Relaxed structures from a DFT study of gaseous SiH2Br2; name: dibromosilane

They can include metastable forms and fragments. An ion may have rearranged or come apart. Learned potentials proposed many of the starting structures.

The neutral form of SiH2Br2 (2 Br, 2 H and 1 Si atoms, singlet), relaxed in ωB97X-D3(BJ):
5
pbc="F F F"
Si -0.1 0.145 0.018
H -0.141 1.236 -0.969
H -0.979 0.396 1.172
Br 1.966 -0.065 0.743
Br -0.747 -1.712 -0.964

The cation of SiH2Br2 (2 Br, 2 H and 1 Si atoms, charge +1, doublet), relaxed in ωB97X-D3(BJ):
5
pbc="F F F"
Si -0.125 0.373 -0.066
H -1.493 0.602 -0.532
H 0.792 1.491 0.158
Br 0.864 -1.326 -1.146
Br -0.039 -1.14 1.586

The anion of SiH2Br2 (2 Br, 2 H and 1 Si atoms, charge -1, doublet), relaxed in ωB97X-D3(BJ):
5
pbc="F F F"
Si 0.128 -0.151 -0.018
H -0.068 0.952 -0.998
H -0.804 0.084 1.12
Br 2.089 0.869 1.081
Br -1.345 -1.753 -1.185
